Relaxed surfaces of KO2Zr10N9 (P-3m1)

Miller indices refer to the conventional cell with roughly a = 3.2 Å, c = 30.5 Å. A slab's termination, or an adsorbate's site, needn't be the most stable one. Unless it was free, the lattice is the bulk crystal's, which may come from another functional.

A (0001) slab (2 K, 18 N, 4 O and 20 Zr atoms), relaxed in r2SCAN:
44
Lattice="3.225 0 0 0 5.5859 0 0 0 45.9654" pbc="T T F"
K 0 0.033 7.899
O 1.613 4.693 9.706
O 0 1.825 9.756
Zr 0 3.707 10.922
Zr 1.613 0.942 10.958
N 1.613 4.649 12.335
N 0 1.865 12.356
Zr 1.613 2.795 13.568
Zr 0 5.58 13.558
N 1.613 0.928 14.914
N 0 3.722 14.916
Zr 0 1.86 16.323
Zr 1.613 4.654 16.322
N 1.613 0.929 17.722
N 0 3.722 17.722
Zr 1.613 2.791 18.965
Zr 0 5.584 18.964
N 0 1.861 20.302
N 1.613 4.654 20.301
Zr 1.613 0.931 21.689
Zr 0 3.723 21.691
N 0 0 22.983
N 1.613 2.793 22.983
Zr 0 1.862 24.276
Zr 1.613 4.655 24.275
N 1.613 0.932 25.664
N 0 3.725 25.665
Zr 0 0.002 27
Zr 1.613 2.795 27.002
N 0 1.864 28.244
N 1.613 4.657 28.243
Zr 1.613 0.933 29.642
Zr 0 3.725 29.644
N 1.613 4.656 31.05
N 0 1.865 31.051
Zr 1.613 2.799 32.407
Zr 0 5.584 32.397
N 1.613 0.928 33.609
N 0 3.73 33.63
Zr 0 1.851 35.007
Zr 1.613 4.672 35.043
O 1.613 0.968 36.21
O 0 3.686 36.259
K 1.613 2.76 38.067

A (01-12) slab (4 K, 36 N, 8 O and 40 Zr atoms), relaxed in r2SCAN:
88
Lattice="3.225 0 0 0 30.9142 0 0 0 30.5559" pbc="T T F"
Zr 1.613 8.703 8.087
N 0 10.206 8.504
N 0 7.41 8.996
Zr 1.613 11.573 9.294
N 0 13.072 9.802
Zr 1.613 6.416 10.203
Zr 1.613 28.036 10.185
O 0 29.435 10.516
Zr 0 9.139 10.636
Zr 1.613 14.447 10.611
K 1.613 0.684 10.803
N 0 26.787 11.036
N 0 15.989 11.116
N 0 5.244 11.237
N 1.613 10.656 11.252
N 1.613 7.881 11.753
O 0 2.589 11.875
Zr 1.613 17.365 11.915
Zr 0 12.099 11.962
Zr 1.613 3.942 12.343
Zr 1.613 25.802 12.283
N 0 18.89 12.453
N 1.613 13.531 12.589
Zr 0 28.538 12.717
Zr 0 6.734 12.911
Zr 1.613 20.276 13.225
Zr 0 14.979 13.266
N 0 24.615 13.316
Zr 1.613 9.601 13.38
O 1.613 29.9 13.372
N 1.613 16.492 13.847
N 0 21.739 13.8
N 1.613 27.265 13.805
K 0 1.02 13.909
N 1.613 5.673 13.967
N 0 11.112 14.036
O 1.613 3.102 14.422
Zr 1.613 23.326 14.371
N 0 8.392 14.525
Zr 1.613 12.544 14.637
Zr 0 17.888 14.617
Zr 0 26.191 14.98
Zr 0 4.484 15.127
N 1.613 19.438 15.166
N 0 13.999 15.39
Zr 1.613 28.954 15.429
Zr 1.613 7.247 15.575
Zr 1.613 15.55 15.938
Zr 0 20.893 15.919
N 1.613 25.046 16.031
O 0 30.335 16.134
Zr 0 10.112 16.185
N 1.613 22.325 16.52
K 1.613 1.503 16.647
N 0 27.765 16.589
N 0 16.946 16.709
N 0 6.172 16.751
N 1.613 11.699 16.756
O 0 3.537 17.184
N 1.613 8.823 17.24
Zr 0 23.836 17.176
Zr 0 13.162 17.331
Zr 1.613 18.458 17.29
Zr 1.613 26.704 17.645
Zr 1.613 4.899 17.839
N 0 19.906 17.967
N 1.613 14.547 18.103
Zr 0 29.496 18.213
Zr 0 7.635 18.273
Zr 0 16.073 18.641
Zr 1.613 21.338 18.594
O 1.613 30.849 18.681
N 0 25.557 18.803
N 0 22.781 19.304
N 1.613 28.194 19.319
N 1.613 17.449 19.44
N 1.613 6.65 19.52
K 0 1.84 19.753
Zr 0 18.99 19.945
Zr 1.613 24.298 19.919
O 1.613 4.002 20.04
Zr 0 5.401 20.371
Zr 0 27.022 20.353
N 1.613 20.366 20.754
Zr 0 21.865 21.262
N 1.613 26.027 21.56
N 1.613 23.232 22.052
Zr 0 24.735 22.469

A (01-13) slab (4 K, 36 N, 8 O and 40 Zr atoms), relaxed in r2SCAN with the first 41 atoms held:
88
Lattice="3.225 0 0 -1.6125 31.5387 0 0 0 29.0819" pbc="T T F"
N 1.613 13.806 12.111
Zr 1.613 20.75 12.129
O 0 2.848 12.234
N 1.613 27.623 12.166
Zr 0 15.394 12.639
N 0 22.194 12.697
Zr 1.613 4.313 12.796
Zr 0 7.073 13.001
Zr 1.613 9.981 13.165
N 1.613 16.882 13.195
Zr 1.613 23.784 13.224
Zr 0 26.692 13.388
Zr 1.613 29.452 13.594
N 0 11.571 13.693
Zr 0 18.371 13.75
N 1.613 6.142 14.223
O 0 30.917 14.156
Zr 1.613 13.014 14.261
N 1.613 19.959 14.278
N 0 8.863 14.439
K 0 1.484 14.541
N 1.613 25.643 14.643
N 0 14.548 14.804
Zr 0 21.492 14.821
O 1.613 3.59 14.926
N 0 28.365 14.859
Zr 1.613 16.136 15.332
N 1.613 22.936 15.389
Zr 0 5.055 15.488
Zr 1.613 7.815 15.693
Zr 0 10.723 15.858
N 0 17.624 15.887
Zr 0 24.526 15.917
Zr 1.613 27.434 16.081
Zr 0 30.194 16.286
N 1.613 12.313 16.385
Zr 1.613 19.113 16.443
O 0 0.12 16.848
N 0 6.884 16.916
Zr 0 13.756 16.953
N 0 20.701 16.971
Zr 1.613 8.626 8.03
N 0 10.162 8.299
Zr 1.613 28.016 8.476
K 0 0.089 8.737
O 0 29.461 8.679
N 0 7.43 9.048
Zr 1.613 11.575 8.984
N 0 13.138 9.393
N 0 26.864 9.449
O 1.613 2.218 9.647
Zr 1.613 14.617 10.067
Zr 0 3.45 10.221
Zr 1.613 6.351 10.23
N 0 16.186 10.427
Zr 0 9.238 10.523
Zr 1.613 26.004 10.789
Zr 0 28.774 10.938
N 1.613 10.849 11.001
Zr 1.613 17.651 11.142
N 0 5.397 11.535
N 0 19.259 11.523
O 1.613 30.211 11.451
Zr 0 12.334 11.595
K 1.613 0.698 11.845
N 1.613 8.089 11.75
N 0 24.963 11.977
N 1.613 9.526 17.089
N 0 26.386 17.338
Zr 1.613 22.148 17.505
K 1.613 2.071 17.647
N 1.613 15.246 17.561
N 1.613 29.024 17.574
O 0 4.373 17.881
Zr 0 16.849 17.939
Zr 1.613 5.758 18.074
N 0 23.642 18.095
Zr 0 8.448 18.356
Zr 1.613 25.219 18.573
N 1.613 18.305 18.65
Zr 0 27.986 18.739
Zr 0 19.883 19.019
N 1.613 7.442 19.261
N 1.613 21.35 19.715
N 1.613 27.094 20.031
Zr 0 22.896 20.118
N 1.613 24.337 20.781
Zr 0 25.877 21.058

A (01-13) slab (4 K, 36 N, 8 O and 40 Zr atoms), relaxed in r2SCAN with the first 41 atoms held:
88
Lattice="3.225 0 0 -1.6125 31.5387 0 0 0 29.0819" pbc="T T F"
N 1.613 13.806 12.111
Zr 1.613 20.75 12.129
O 0 2.848 12.234
N 1.613 27.623 12.166
Zr 0 15.394 12.639
N 0 22.194 12.697
Zr 1.613 4.313 12.796
Zr 0 7.073 13.001
Zr 1.613 9.981 13.165
N 1.613 16.882 13.195
Zr 1.613 23.784 13.224
Zr 0 26.692 13.388
Zr 1.613 29.452 13.594
N 0 11.571 13.693
Zr 0 18.371 13.75
N 1.613 6.142 14.223
O 0 30.917 14.156
Zr 1.613 13.014 14.261
N 1.613 19.959 14.278
N 0 8.863 14.439
K 0 1.484 14.541
N 1.613 25.643 14.643
N 0 14.548 14.804
Zr 0 21.492 14.821
O 1.613 3.59 14.926
N 0 28.365 14.859
Zr 1.613 16.136 15.332
N 1.613 22.936 15.389
Zr 0 5.055 15.488
Zr 1.613 7.815 15.693
Zr 0 10.723 15.858
N 0 17.624 15.887
Zr 0 24.526 15.917
Zr 1.613 27.434 16.081
Zr 0 30.194 16.286
N 1.613 12.313 16.385
Zr 1.613 19.113 16.443
O 0 0.12 16.848
N 0 6.884 16.916
Zr 0 13.756 16.953
N 0 20.701 16.971
K 1.613 31.286 7.837
Zr 1.613 8.63 8.026
N 0 10.172 8.3
Zr 1.613 27.896 8.459
O 0 29.339 8.53
N 0 7.417 9.049
Zr 1.613 11.612 8.965
N 0 13.16 9.369
N 0 26.797 9.464
Zr 1.613 14.625 10.062
Zr 1.613 6.512 10.338
N 0 16.203 10.431
Zr 0 9.287 10.508
Zr 1.613 25.978 10.813
Zr 0 28.776 10.929
N 1.613 10.866 10.985
Zr 1.613 17.659 11.144
N 0 5.489 11.51
N 0 19.264 11.52
O 1.613 30.178 11.455
K 1.613 0.888 11.565
Zr 0 12.36 11.577
N 1.613 8.12 11.737
N 0 24.945 11.993
N 1.613 9.554 17.115
N 0 26.384 17.34
Zr 1.613 22.148 17.505
O 0 4.32 17.582
N 1.613 15.243 17.563
N 1.613 29.018 17.575
K 1.613 2.082 17.681
Zr 0 16.848 17.939
Zr 1.613 5.709 18.126
N 0 23.641 18.096
Zr 0 8.515 18.279
N 1.613 18.305 18.65
Zr 1.613 25.219 18.574
Zr 0 27.985 18.741
Zr 0 19.883 19.02
N 1.613 7.685 19.604
N 1.613 21.347 19.714
N 1.613 27.091 20.034
Zr 0 22.894 20.118
O 1.613 5.165 20.41
Zr 0 6.426 20.594
N 1.613 24.334 20.781
Zr 0 25.875 21.057
